Relaxed structures from a DFT study of an adlayer of NH on Al/Ni-terminated NiAl(110)

They can include metastable forms and reference structures, such as a clean host or a free molecule. Learned potentials proposed many of the starting structures, and made any amorphous part.

A slab (Al32HNNi32), relaxed in rev-vdW-DF2 with the first 32 atoms held:
66
Lattice="9.9787 0 0 -3.3262 9.408 0 0 0 22.5" pbc="T T F"
Ni 0 0 6
Al 2.495 0 6
Ni 4.989 0 6
Al 7.484 0 6
Al -0.832 2.352 6
Ni 1.663 2.352 6
Al 4.158 2.352 6
Ni 6.652 2.352 6
Ni -1.663 4.704 6
Al 0.832 4.704 6
Ni 3.326 4.704 6
Al 5.821 4.704 6
Al -2.495 7.056 6
Ni 0 7.056 6
Al 2.495 7.056 6
Ni 4.989 7.056 6
Al 0.832 1.176 8.037
Ni 3.326 1.176 8.037
Al 5.821 1.176 8.037
Ni 8.316 1.176 8.037
Ni 0 3.528 8.037
Al 2.495 3.528 8.037
Ni 4.989 3.528 8.037
Al 7.484 3.528 8.037
Al -0.832 5.88 8.037
Ni 1.663 5.88 8.037
Al 4.158 5.88 8.037
Ni 6.653 5.88 8.037
Ni -1.663 8.232 8.037
Al 0.832 8.232 8.037
Ni 3.326 8.232 8.037
Al 5.821 8.232 8.037
Ni -1.651 4.707 10.02
Ni 3.317 4.71 10.037
Al -2.488 7.061 10.036
Ni -0.011 7.063 10.02
Al 2.498 7.051 10.05
Ni -3.325 9.406 10.034
Al -0.835 9.399 10.037
Ni 1.664 9.395 10.02
Al -0.823 2.346 10.051
Ni 1.693 2.354 10.059
Al 4.164 2.355 10.073
Ni 6.638 2.361 10.07
Al 0.838 4.702 10.05
Al 5.82 4.697 10.073
Ni 4.997 7.026 10.06
Al 4.165 9.401 10.051
Ni 3.312 1.105 11.949
Ni 1.615 5.914 11.934
Ni 6.715 5.914 11.949
Ni 8.348 1.151 11.98
Ni 5.124 3.432 12.026
Ni 0.02 3.508 11.976
Ni -1.652 8.222 11.975
Ni 3.349 8.219 11.976
Al 5.85 1.115 12.148
Al 7.552 3.519 12.147
Al 0.848 1.159 12.181
Al 2.475 3.514 12.222
Al -0.817 5.871 12.166
Al 4.164 5.904 12.223
Al 0.844 8.222 12.167
Al 5.841 8.221 12.182
N 3.845 4.337 13.235
H 4.009 4.221 14.239

A slab (Al32HNNi32), relaxed in rev-vdW-DF2 with the first 32 atoms held:
66
Lattice="9.9787 0 0 -3.3262 9.408 0 0 0 22.5" pbc="T T F"
Ni 0 0 6
Al 2.495 0 6
Ni 4.989 0 6
Al 7.484 0 6
Al -0.832 2.352 6
Ni 1.663 2.352 6
Al 4.158 2.352 6
Ni 6.652 2.352 6
Ni -1.663 4.704 6
Al 0.832 4.704 6
Ni 3.326 4.704 6
Al 5.821 4.704 6
Al -2.495 7.056 6
Ni 0 7.056 6
Al 2.495 7.056 6
Ni 4.989 7.056 6
Al 0.832 1.176 8.037
Ni 3.326 1.176 8.037
Al 5.821 1.176 8.037
Ni 8.316 1.176 8.037
Ni 0 3.528 8.037
Al 2.495 3.528 8.037
Ni 4.989 3.528 8.037
Al 7.484 3.528 8.037
Al -0.832 5.88 8.037
Ni 1.663 5.88 8.037
Al 4.158 5.88 8.037
Ni 6.653 5.88 8.037
Ni -1.663 8.232 8.037
Al 0.832 8.232 8.037
Ni 3.326 8.232 8.037
Al 5.821 8.232 8.037
Al 2.479 0.011 10.038
Ni 4.96 0.006 10.022
Al 0.851 4.731 10.029
Ni 3.356 4.698 10.022
Al 5.837 4.693 10.038
Ni 5.005 7.03 10.022
Ni -0.015 7.082 10.022
Al 2.495 7.056 10.035
Al 4.139 9.381 10.029
Ni -0.009 0.026 10.077
Al -0.832 2.352 10.056
Ni 1.636 2.352 10.077
Al 4.158 2.352 10.077
Ni 6.679 2.353 10.077
Ni -1.655 4.678 10.077
Al -2.495 7.056 10.076
Ni 3.238 1.173 11.994
Ni 5.077 3.532 11.994
Ni 6.678 5.796 11.994
Ni 1.696 5.927 11.973
Ni 3.293 8.186 11.973
Ni -1.689 8.317 11.994
Ni 8.121 0.901 12.072
Ni 0.194 3.803 12.072
Al 5.726 1.141 12.17
Al 0.711 1.261 12.193
Al 7.604 3.443 12.194
Al 2.589 3.564 12.17
Al 4.178 5.866 12.174
Al -0.83 5.981 12.17
Al 5.819 8.131 12.17
Al 0.812 8.246 12.174
N -0.832 2.352 12.977
H -0.832 2.352 14.006

A slab (Al32HNNi32), relaxed in rev-vdW-DF2 with the first 32 atoms held:
66
Lattice="9.9787 0 0 -3.3262 9.408 0 0 0 22.5" pbc="T T F"
Ni 0 0 6
Al 2.495 0 6
Ni 4.989 0 6
Al 7.484 0 6
Al -0.832 2.352 6
Ni 1.663 2.352 6
Al 4.158 2.352 6
Ni 6.652 2.352 6
Ni -1.663 4.704 6
Al 0.832 4.704 6
Ni 3.326 4.704 6
Al 5.821 4.704 6
Al -2.495 7.056 6
Ni 0 7.056 6
Al 2.495 7.056 6
Ni 4.989 7.056 6
Al 0.832 1.176 8.037
Ni 3.326 1.176 8.037
Al 5.821 1.176 8.037
Ni 8.316 1.176 8.037
Ni 0 3.528 8.037
Al 2.495 3.528 8.037
Ni 4.989 3.528 8.037
Al 7.484 3.528 8.037
Al -0.832 5.88 8.037
Ni 1.663 5.88 8.037
Al 4.158 5.88 8.037
Ni 6.653 5.88 8.037
Ni -1.663 8.232 8.037
Al 0.832 8.232 8.037
Ni 3.326 8.232 8.037
Al 5.821 8.232 8.037
Al 7.492 0.005 10.036
Ni 9.969 0.008 10.02
Ni 1.664 2.339 10.02
Al 9.144 2.343 10.036
Ni 6.654 2.351 10.034
Al -2.489 7.055 10.05
Ni -0.009 7.062 10.036
Ni 5.002 7.059 10.02
Al -0.828 9.403 10.05
Al 4.165 2.345 10.05
Ni -1.633 4.706 10.06
Al 0.838 4.707 10.073
Ni 3.313 4.713 10.07
Al 5.829 4.699 10.05
Al 2.494 7.049 10.072
Ni 1.672 9.379 10.06
Ni -0.013 3.457 11.949
Ni -1.711 8.267 11.935
Ni 3.389 8.266 11.948
Ni 3.35 1.164 11.976
Ni 8.328 1.168 11.975
Ni 5.022 3.505 11.979
Ni 1.795 5.787 12.026
Ni 6.671 5.862 11.975
Al 2.524 3.468 12.146
Al 4.223 5.872 12.146
Al 0.845 1.166 12.166
Al 5.842 1.165 12.182
Al 7.501 3.512 12.182
Al -0.851 5.868 12.219
Al 5.835 8.224 12.165
Al 0.838 8.257 12.222
N 0.516 6.693 13.236
H 0.68 6.576 14.241

A slab (Al32H4N4Ni32), relaxed in rev-vdW-DF2 with the first 32 atoms held:
72
Lattice="9.9787 0 0 -3.3262 9.408 0 0 0 22.5" pbc="T T F"
Ni 0 0 6
Al 2.495 0 6
Ni 4.989 0 6
Al 7.484 0 6
Al -0.832 2.352 6
Ni 1.663 2.352 6
Al 4.158 2.352 6
Ni 6.652 2.352 6
Ni -1.663 4.704 6
Al 0.832 4.704 6
Ni 3.326 4.704 6
Al 5.821 4.704 6
Al -2.495 7.056 6
Ni 0 7.056 6
Al 2.495 7.056 6
Ni 4.989 7.056 6
Al 0.832 1.176 8.037
Ni 3.326 1.176 8.037
Al 5.821 1.176 8.037
Ni 8.316 1.176 8.037
Ni 0 3.528 8.037
Al 2.495 3.528 8.037
Ni 4.989 3.528 8.037
Al 7.484 3.528 8.037
Al -0.832 5.88 8.037
Ni 1.663 5.88 8.037
Al 4.158 5.88 8.037
Ni 6.653 5.88 8.037
Ni -1.663 8.232 8.037
Al 0.832 8.232 8.037
Ni 3.326 8.232 8.037
Al 5.821 8.232 8.037
Al 2.49 0.022 10.009
Ni 9.957 0.03 10.041
Al 0.836 4.742 10
Ni 3.374 4.698 10.031
Al 5.85 4.694 10.04
Ni 5.021 7.025 10.031
Al 7.479 7.046 10.038
Al 2.48 7.064 10.014
Al 4.126 9.396 9.992
Ni 4.978 0.025 10.097
Ni 1.638 2.331 10.084
Al 4.151 2.339 10.092
Ni 6.649 2.364 10.127
Al 9.108 2.372 10.073
Ni 8.305 4.665 10.129
Ni -0.048 7.106 10.088
Ni 3.305 8.22 11.908
Ni -1.748 8.333 11.903
Ni 8.128 0.904 11.998
Ni 3.051 1.22 12.01
Ni 0.209 3.749 11.983
Ni 4.904 3.663 11.963
Ni 1.658 5.937 11.959
Ni 6.555 5.964 11.978
Al 2.532 3.604 12.139
Al 4.1 5.938 12.141
Al 5.776 8.194 12.148
Al 0.647 1.246 12.161
Al -0.809 5.976 12.246
Al 0.795 8.19 12.237
Al 5.721 1.129 12.484
Al 7.655 3.474 12.557
N -0.794 2.311 13.008
N 4.23 0.316 13.301
N 6.06 2.79 13.275
N 7.821 5.209 13.29
H -0.717 2.247 14.033
H 5.773 3.007 14.236
H 3.949 0.384 14.282
H 7.599 5.469 14.255

A slab (Al32H4N4Ni32), relaxed in rev-vdW-DF2 with the first 32 atoms held:
72
Lattice="9.9787 0 0 -3.3262 9.408 0 0 0 22.5" pbc="T T F"
Ni 0 0 6
Al 2.495 0 6
Ni 4.989 0 6
Al 7.484 0 6
Al -0.832 2.352 6
Ni 1.663 2.352 6
Al 4.158 2.352 6
Ni 6.652 2.352 6
Ni -1.663 4.704 6
Al 0.832 4.704 6
Ni 3.326 4.704 6
Al 5.821 4.704 6
Al -2.495 7.056 6
Ni 0 7.056 6
Al 2.495 7.056 6
Ni 4.989 7.056 6
Al 0.832 1.176 8.037
Ni 3.326 1.176 8.037
Al 5.821 1.176 8.037
Ni 8.316 1.176 8.037
Ni 0 3.528 8.037
Al 2.495 3.528 8.037
Ni 4.989 3.528 8.037
Al 7.484 3.528 8.037
Al -0.832 5.88 8.037
Ni 1.663 5.88 8.037
Al 4.158 5.88 8.037
Ni 6.653 5.88 8.037
Ni -1.663 8.232 8.037
Al 0.832 8.232 8.037
Ni 3.326 8.232 8.037
Al 5.821 8.232 8.037
Ni 9.97 0.006 10.031
Al 4.178 2.338 10.018
Ni 1.655 2.358 10.031
Ni 3.318 4.71 10.031
Al 5.841 4.69 10.018
Al -2.474 7.041 10.018
Ni 4.981 7.062 10.031
Al -0.811 9.394 10.018
Al 7.485 -0.001 10.056
Ni 6.667 2.342 10.09
Al -0.831 2.352 10.056
Ni -1.649 4.694 10.09
Al 0.832 4.704 10.056
Ni 0.015 7.046 10.09
Al 2.495 7.056 10.056
Ni 1.678 9.398 10.09
Ni 3.331 1.173 11.901
Ni 4.994 3.525 11.901
Ni 6.657 5.876 11.902
Ni -1.659 8.229 11.901
Ni 8.493 1.05 11.962
Ni 0.178 3.402 11.962
Ni 1.841 5.754 11.962
Ni 3.504 8.107 11.962
Al 0.922 1.112 12.143
Al 2.585 3.464 12.143
Al 4.248 5.816 12.143
Al 5.911 8.168 12.143
Al 5.807 1.186 12.409
Al 7.47 3.538 12.41
Al -0.845 5.89 12.409
Al 0.818 8.242 12.409
N 7.293 1.899 13.249
N -1.023 4.251 13.249
N 0.641 6.603 13.249
N 2.303 8.955 13.249
H 7.533 1.729 14.23
H -0.783 4.082 14.23
H 0.881 6.434 14.23
H 2.543 8.786 14.23

A slab (Al32H4N4Ni32), relaxed in rev-vdW-DF2 with the first 32 atoms held:
72
Lattice="9.9787 0 0 -3.3262 9.408 0 0 0 22.5" pbc="T T F"
Ni 0 0 6
Al 2.495 0 6
Ni 4.989 0 6
Al 7.484 0 6
Al -0.832 2.352 6
Ni 1.663 2.352 6
Al 4.158 2.352 6
Ni 6.652 2.352 6
Ni -1.663 4.704 6
Al 0.832 4.704 6
Ni 3.326 4.704 6
Al 5.821 4.704 6
Al -2.495 7.056 6
Ni 0 7.056 6
Al 2.495 7.056 6
Ni 4.989 7.056 6
Al 0.832 1.176 8.037
Ni 3.326 1.176 8.037
Al 5.821 1.176 8.037
Ni 8.316 1.176 8.037
Ni 0 3.528 8.037
Al 2.495 3.528 8.037
Ni 4.989 3.528 8.037
Al 7.484 3.528 8.037
Al -0.832 5.88 8.037
Ni 1.663 5.88 8.037
Al 4.158 5.88 8.037
Ni 6.653 5.88 8.037
Ni -1.663 8.232 8.037
Al 0.832 8.232 8.037
Ni 3.326 8.232 8.037
Al 5.821 8.232 8.037
Al 7.477 0.03 10.002
Ni 9.968 0.008 9.993
Ni 1.659 2.302 10.034
Al 9.116 2.348 10.002
Al -2.487 7.043 10.017
Ni 5.035 7.077 10.034
Al -0.817 9.405 10.017
Ni 5.004 0.006 10.11
Al 4.149 2.345 10.069
Ni 6.624 2.372 10.098
Al 0.817 4.712 10.055
Ni 3.312 4.714 10.088
Al 5.824 4.715 10.069
Ni 8.315 4.688 10.11
Ni -0.027 7.075 10.127
Al 2.482 7.067 10.055
Ni 8.306 1.183 11.914
Ni -0.04 3.422 11.886
Ni -1.741 8.287 11.858
Ni 3.412 8.305 11.886
Ni 3.136 1.203 11.979
Ni 4.821 3.647 11.969
Ni 1.789 5.791 11.998
Ni 6.563 6.05 11.979
Al 2.415 3.492 12.119
Al 4.165 5.967 12.119
Al 0.743 1.166 12.17
Al 5.801 8.319 12.17
Al -0.796 5.907 12.325
Al 0.818 8.189 12.325
Al 5.808 1.149 12.456
Al 7.505 3.549 12.456
N 4.333 0.348 13.287
N 6.004 2.81 13.275
N 7.768 5.207 13.287
N 0.601 6.631 13.32
H 4.074 0.457 14.271
H 5.761 2.983 14.255
H 7.58 5.415 14.271
H 0.802 6.489 14.312

A slab (Al32H4N4Ni32), relaxed in rev-vdW-DF2 with the first 32 atoms held:
72
Lattice="9.9787 0 0 -3.3262 9.408 0 0 0 22.5" pbc="T T F"
Ni 0 0 6
Al 2.495 0 6
Ni 4.989 0 6
Al 7.484 0 6
Al -0.832 2.352 6
Ni 1.663 2.352 6
Al 4.158 2.352 6
Ni 6.652 2.352 6
Ni -1.663 4.704 6
Al 0.832 4.704 6
Ni 3.326 4.704 6
Al 5.821 4.704 6
Al -2.495 7.056 6
Ni 0 7.056 6
Al 2.495 7.056 6
Ni 4.989 7.056 6
Al 0.832 1.176 8.037
Ni 3.326 1.176 8.037
Al 5.821 1.176 8.037
Ni 8.316 1.176 8.037
Ni 0 3.528 8.037
Al 2.495 3.528 8.037
Ni 4.989 3.528 8.037
Al 7.484 3.528 8.037
Al -0.832 5.88 8.037
Ni 1.663 5.88 8.037
Al 4.158 5.88 8.037
Ni 6.653 5.88 8.037
Ni -1.663 8.232 8.037
Al 0.832 8.232 8.037
Ni 3.326 8.232 8.037
Al 5.821 8.232 8.037
Ni 0.025 0.004 9.988
Al 7.495 0.048 9.986
Ni 1.674 2.301 10.029
Al 9.122 2.36 10.01
Al 0.796 4.691 10.015
Al 7.479 7.047 10.049
Al 2.486 7.072 10.039
Al -0.808 9.403 9.997
Ni 5.006 0.001 10.123
Al 4.151 2.347 10.088
Ni 6.611 2.384 10.114
Ni 3.313 4.724 10.092
Al 5.806 4.716 10.062
Ni 8.268 4.693 10.086
Ni 4.984 7.067 10.091
Ni 0.013 7.095 10.157
Ni 8.3 1.228 11.921
Ni -0.068 3.488 11.919
Ni -1.656 8.295 11.899
Ni 3.119 1.163 11.972
Ni 4.784 3.7 11.994
Ni 6.465 6.034 12.004
Ni 3.52 8.479 11.958
Al 2.392 3.458 12.146
Ni 1.437 5.618 12.069
Al 0.73 1.2 12.156
Al -0.902 5.913 12.227
Al 4.012 5.989 12.164
Al 5.878 8.349 12.156
Al 0.995 8.063 12.289
Al 5.73 1.151 12.501
Al 7.455 3.553 12.48
N 2.564 7.013 12.99
N 4.25 0.242 13.277
N 5.944 2.815 13.307
N 7.722 5.227 13.303
H 2.59 7.045 14.017
H 3.918 0.343 14.239
H 5.701 3.012 14.282
H 7.544 5.447 14.286

A slab (Al32H6N6Ni32), relaxed in rev-vdW-DF2 with the first 32 atoms held:
76
Lattice="9.9787 0 0 -3.3262 9.408 0 0 0 22.5" pbc="T T F"
Ni 0 0 6
Al 2.495 0 6
Ni 4.989 0 6
Al 7.484 0 6
Al -0.832 2.352 6
Ni 1.663 2.352 6
Al 4.158 2.352 6
Ni 6.652 2.352 6
Ni -1.663 4.704 6
Al 0.832 4.704 6
Ni 3.326 4.704 6
Al 5.821 4.704 6
Al -2.495 7.056 6
Ni 0 7.056 6
Al 2.495 7.056 6
Ni 4.989 7.056 6
Al 0.832 1.176 8.037
Ni 3.326 1.176 8.037
Al 5.821 1.176 8.037
Ni 8.316 1.176 8.037
Ni 0 3.528 8.037
Al 2.495 3.528 8.037
Ni 4.989 3.528 8.037
Al 7.484 3.528 8.037
Al -0.832 5.88 8.037
Ni 1.663 5.88 8.037
Al 4.158 5.88 8.037
Ni 6.653 5.88 8.037
Ni -1.663 8.232 8.037
Al 0.832 8.232 8.037
Ni 3.326 8.232 8.037
Al 5.821 8.232 8.037
Al 2.483 0.013 10.016
Al 4.131 2.335 9.974
Al -0.838 2.369 10.027
Al 2.51 7.048 10.009
Al -2.482 7.073 9.985
Al 4.151 9.401 10.023
Ni 9.933 0.029 10.087
Ni 1.64 2.399 10.14
Ni 6.65 2.389 10.095
Al 0.829 4.706 10.068
Ni 3.335 4.733 10.112
Al 5.819 4.706 10.093
Ni 8.305 4.651 10.146
Ni 0.03 7.043 10.06
Ni 4.964 7.014 10.111
Ni 1.705 9.389 10.055
Ni 8.368 1.136 11.89
Ni 3.353 1.153 11.908
Ni 4.775 3.295 11.933
Ni 1.587 6.019 11.928
Ni 6.783 6.129 11.932
Ni -1.656 8.255 11.944
Ni 3.203 8.285 11.925
Ni -0.046 3.518 11.982
Al 0.846 1.084 12.222
Al -0.812 5.979 12.239
Al 0.78 8.281 12.169
Al 5.775 1.143 12.256
Al 5.845 8.3 12.264
Al 2.459 3.476 12.511
Al 7.315 3.638 12.544
Al 4.263 5.862 12.545
N 5.762 4.721 13.014
N 7.184 1.887 13.263
N 1.062 2.546 13.336
N -1.156 4.487 13.305
N 2.686 5.159 13.291
N 4.442 7.599 13.285
H 5.759 4.716 14.048
H 7.412 1.649 14.233
H 2.396 5.386 14.248
H 0.728 2.657 14.297
H -0.821 4.341 14.263
H 4.206 7.839 14.252

A slab (Al32H6N6Ni32), relaxed in rev-vdW-DF2 with the first 32 atoms held:
76
Lattice="9.9787 0 0 -3.3262 9.408 0 0 0 22.5" pbc="T T F"
Ni 0 0 6
Al 2.495 0 6
Ni 4.989 0 6
Al 7.484 0 6
Al -0.832 2.352 6
Ni 1.663 2.352 6
Al 4.158 2.352 6
Ni 6.652 2.352 6
Ni -1.663 4.704 6
Al 0.832 4.704 6
Ni 3.326 4.704 6
Al 5.821 4.704 6
Al -2.495 7.056 6
Ni 0 7.056 6
Al 2.495 7.056 6
Ni 4.989 7.056 6
Al 0.832 1.176 8.037
Ni 3.326 1.176 8.037
Al 5.821 1.176 8.037
Ni 8.316 1.176 8.037
Ni 0 3.528 8.037
Al 2.495 3.528 8.037
Ni 4.989 3.528 8.037
Al 7.484 3.528 8.037
Al -0.832 5.88 8.037
Ni 1.663 5.88 8.037
Al 4.158 5.88 8.037
Ni 6.653 5.88 8.037
Ni -1.663 8.232 8.037
Al 0.832 8.232 8.037
Ni 3.326 8.232 8.037
Al 5.821 8.232 8.037
Al -0.821 2.336 10.023
Al 4.166 2.352 10.008
Al 0.844 4.68 10.03
Al 5.832 4.688 9.977
Al -2.476 7.04 10.023
Al 2.512 7.06 10.008
Al 4.186 9.397 10.05
Ni 0.041 0.007 10.108
Ni 5.022 0.044 10.113
Ni 6.688 2.325 10.076
Ni 1.655 2.353 10.112
Ni 3.345 4.677 10.091
Ni 8.299 4.666 10.082
Ni 0.033 7.019 10.132
Ni 4.982 7.042 10.079
Al -0.803 9.395 10.078
Ni 5.104 3.508 11.837
Ni 8.476 1.111 11.919
Ni 3.524 1.186 11.932
Ni 0.09 3.418 11.902
Ni 6.649 5.773 11.873
Ni 1.67 5.911 11.894
Ni 3.487 8.091 11.939
Ni -1.558 8.053 11.977
Al -0.754 5.849 12.222
Al 5.871 8.119 12.208
Al 0.845 8.183 12.213
Al 2.588 3.56 12.348
Al 4.29 5.8 12.29
Al 0.944 1.089 12.411
Al 5.901 1.076 12.429
Al 7.522 3.551 12.506
N 7.315 1.89 13.314
N 2.337 1.978 13.299
N -0.958 4.36 13.306
N 2.841 5.165 13.304
N 2.231 8.827 13.282
N -2.78 8.875 13.299
H 7.622 1.665 14.265
H 2.615 1.836 14.276
H -0.642 4.221 14.269
H 2.629 5.348 14.288
H 2.413 8.629 14.269
H -2.621 8.672 14.289

A slab (Al32H6N6Ni32), relaxed in rev-vdW-DF2 with the first 32 atoms held:
76
Lattice="9.9787 0 0 -3.3262 9.408 0 0 0 22.5" pbc="T T F"
Ni 0 0 6
Al 2.495 0 6
Ni 4.989 0 6
Al 7.484 0 6
Al -0.832 2.352 6
Ni 1.663 2.352 6
Al 4.158 2.352 6
Ni 6.652 2.352 6
Ni -1.663 4.704 6
Al 0.832 4.704 6
Ni 3.326 4.704 6
Al 5.821 4.704 6
Al -2.495 7.056 6
Ni 0 7.056 6
Al 2.495 7.056 6
Ni 4.989 7.056 6
Al 0.832 1.176 8.037
Ni 3.326 1.176 8.037
Al 5.821 1.176 8.037
Ni 8.316 1.176 8.037
Ni 0 3.528 8.037
Al 2.495 3.528 8.037
Ni 4.989 3.528 8.037
Al 7.484 3.528 8.037
Al -0.832 5.88 8.037
Ni 1.663 5.88 8.037
Al 4.158 5.88 8.037
Ni 6.653 5.88 8.037
Ni -1.663 8.232 8.037
Al 0.832 8.232 8.037
Ni 3.326 8.232 8.037
Al 5.821 8.232 8.037
Al 7.484 0 9.935
Al 2.495 0 10.016
Al 4.151 2.347 10.041
Al 9.141 2.346 10.044
Al 0.832 4.704 10.036
Al 5.821 4.704 10.028
Al -2.488 7.061 10.041
Al 2.501 7.062 10.044
Ni 9.965 0.002 10.083
Ni 1.664 2.302 10.122
Ni 6.612 2.337 10.086
Ni 3.329 4.713 10.14
Ni 8.312 4.695 10.14
Ni -0.001 7.106 10.122
Ni 5.03 7.072 10.086
Ni 1.676 9.406 10.083
Ni 8.219 1.058 11.833
Ni 3.423 8.349 11.833
Ni 3.263 1.182 11.907
Ni 4.909 3.584 11.941
Ni 6.733 5.824 11.941
Ni -1.6 8.226 11.908
Ni -0.103 3.578 11.955
Ni 1.767 5.83 11.955
Al 2.517 3.528 12.24
Al 7.509 3.5 12.225
Al -0.853 5.88 12.24
Al 4.133 5.908 12.225
Al 0.756 1.239 12.346
Al 0.907 8.169 12.346
Al 5.865 1.174 12.547
Al 5.777 8.234 12.547
N 4.37 0.348 13.309
N 1.145 2.821 13.304
N 6.136 2.869 13.326
N 5.506 6.539 13.326
N 0.519 6.587 13.304
N -2.706 9.06 13.309
H 4.037 0.497 14.267
H 0.956 2.976 14.298
H 5.949 3.118 14.301
H 5.693 6.29 14.301
H 0.707 6.432 14.298
H -2.374 8.911 14.267

A slab (Al32H6N6Ni32), relaxed in rev-vdW-DF2 with the first 32 atoms held:
76
Lattice="9.9787 0 0 -3.3262 9.408 0 0 0 22.5" pbc="T T F"
Ni 0 0 6
Al 2.495 0 6
Ni 4.989 0 6
Al 7.484 0 6
Al -0.832 2.352 6
Ni 1.663 2.352 6
Al 4.158 2.352 6
Ni 6.652 2.352 6
Ni -1.663 4.704 6
Al 0.832 4.704 6
Ni 3.326 4.704 6
Al 5.821 4.704 6
Al -2.495 7.056 6
Ni 0 7.056 6
Al 2.495 7.056 6
Ni 4.989 7.056 6
Al 0.832 1.176 8.037
Ni 3.326 1.176 8.037
Al 5.821 1.176 8.037
Ni 8.316 1.176 8.037
Ni 0 3.528 8.037
Al 2.495 3.528 8.037
Ni 4.989 3.528 8.037
Al 7.484 3.528 8.037
Al -0.832 5.88 8.037
Ni 1.663 5.88 8.037
Al 4.158 5.88 8.037
Ni 6.653 5.88 8.037
Ni -1.663 8.232 8.037
Al 0.832 8.232 8.037
Ni 3.326 8.232 8.037
Al 5.821 8.232 8.037
Al 2.497 -0.001 10.013
Al 7.473 0.018 9.974
Al 4.148 2.357 10.043
Al 9.132 2.35 10.002
Al 5.813 4.712 10.049
Al -2.489 7.048 10.014
Al 2.484 7.072 10.033
Ni 5.015 0.003 10.105
Ni 9.953 0.027 10.075
Ni 1.667 2.298 10.092
Ni 6.604 2.381 10.106
Al 0.814 4.709 10.058
Ni 3.294 4.71 10.113
Ni 8.32 4.673 10.137
Ni 5.042 7.081 10.058
Ni -0.036 7.085 10.159
Ni 8.231 1.179 11.839
Ni 3.237 1.203 11.899
Ni -0.139 3.489 11.912
Ni 6.529 6.015 11.936
Ni -1.646 8.216 11.874
Ni 3.401 8.314 11.878
Ni 4.829 3.63 11.964
Ni 1.81 5.841 11.957
Al 2.45 3.53 12.225
Al 4.159 5.959 12.157
Al 0.844 8.171 12.339
Al 5.741 8.297 12.29
Al 0.755 1.169 12.355
Al 7.436 3.586 12.426
Al -0.795 5.901 12.355
Al 5.821 1.155 12.491
N 4.334 0.341 13.285
N 1.106 2.766 13.29
N 5.998 2.812 13.321
N 7.728 5.237 13.285
N 0.631 6.598 13.333
N -2.799 8.966 13.295
H 4.032 0.497 14.251
H 0.879 2.942 14.273
H 5.749 3.005 14.295
H 7.507 5.41 14.27
H 0.866 6.47 14.32
H -2.548 8.76 14.266

A slab (Al32H8N8Ni32), relaxed in rev-vdW-DF2 with the first 32 atoms held:
80
Lattice="9.9787 0 0 -3.3262 9.408 0 0 0 22.5" pbc="T T F"
Ni 0 0 6
Al 2.495 0 6
Ni 4.989 0 6
Al 7.484 0 6
Al -0.832 2.352 6
Ni 1.663 2.352 6
Al 4.158 2.352 6
Ni 6.652 2.352 6
Ni -1.663 4.704 6
Al 0.832 4.704 6
Ni 3.326 4.704 6
Al 5.821 4.704 6
Al -2.495 7.056 6
Ni 0 7.056 6
Al 2.495 7.056 6
Ni 4.989 7.056 6
Al 0.832 1.176 8.037
Ni 3.326 1.176 8.037
Al 5.821 1.176 8.037
Ni 8.316 1.176 8.037
Ni 0 3.528 8.037
Al 2.495 3.528 8.037
Ni 4.989 3.528 8.037
Al 7.484 3.528 8.037
Al -0.832 5.88 8.037
Ni 1.663 5.88 8.037
Al 4.158 5.88 8.037
Ni 6.653 5.88 8.037
Ni -1.663 8.232 8.037
Al 0.832 8.232 8.037
Ni 3.326 8.232 8.037
Al 5.821 8.232 8.037
Al 2.494 0.001 10.007
Al 7.483 0.001 10.007
Al -0.833 2.353 10.007
Al 4.157 2.353 10.007
Al 0.831 4.705 10.007
Al 5.82 4.705 10.007
Al -2.496 7.057 10.007
Al 2.494 7.056 10.007
Ni 9.93 0.035 10.144
Ni 1.709 2.319 10.144
Ni 6.603 2.387 10.144
Ni -1.617 4.671 10.144
Ni 3.277 4.739 10.144
Ni 5.036 7.023 10.144
Ni -0.049 7.091 10.144
Ni 1.709 9.375 10.144
Ni 8.365 1.141 11.874
Ni 3.271 1.215 11.873
Ni 5.038 3.493 11.874
Ni -0.055 3.567 11.873
Ni 1.712 5.845 11.874
Ni 6.598 5.919 11.873
Ni -1.614 8.197 11.874
Ni 3.271 8.271 11.873
Al 0.829 1.179 12.394
Al 5.818 1.178 12.394
Al 2.491 3.53 12.394
Al 7.481 3.53 12.394
Al -0.835 5.882 12.394
Al 4.155 5.882 12.394
Al 0.829 8.235 12.394
Al 5.818 8.234 12.394
N 4.369 0.439 13.329
N 7.266 1.919 13.329
N 1.042 2.791 13.329
N 3.939 4.271 13.329
N 7.695 5.143 13.329
N 0.613 6.622 13.329
N 4.368 7.495 13.329
N -2.713 8.975 13.329
H 4.096 0.632 14.297
H 7.537 1.727 14.298
H 0.769 2.984 14.297
H 4.21 4.079 14.298
H 7.422 5.336 14.297
H 0.884 6.431 14.298
H 4.096 7.688 14.297
H -2.442 8.783 14.298
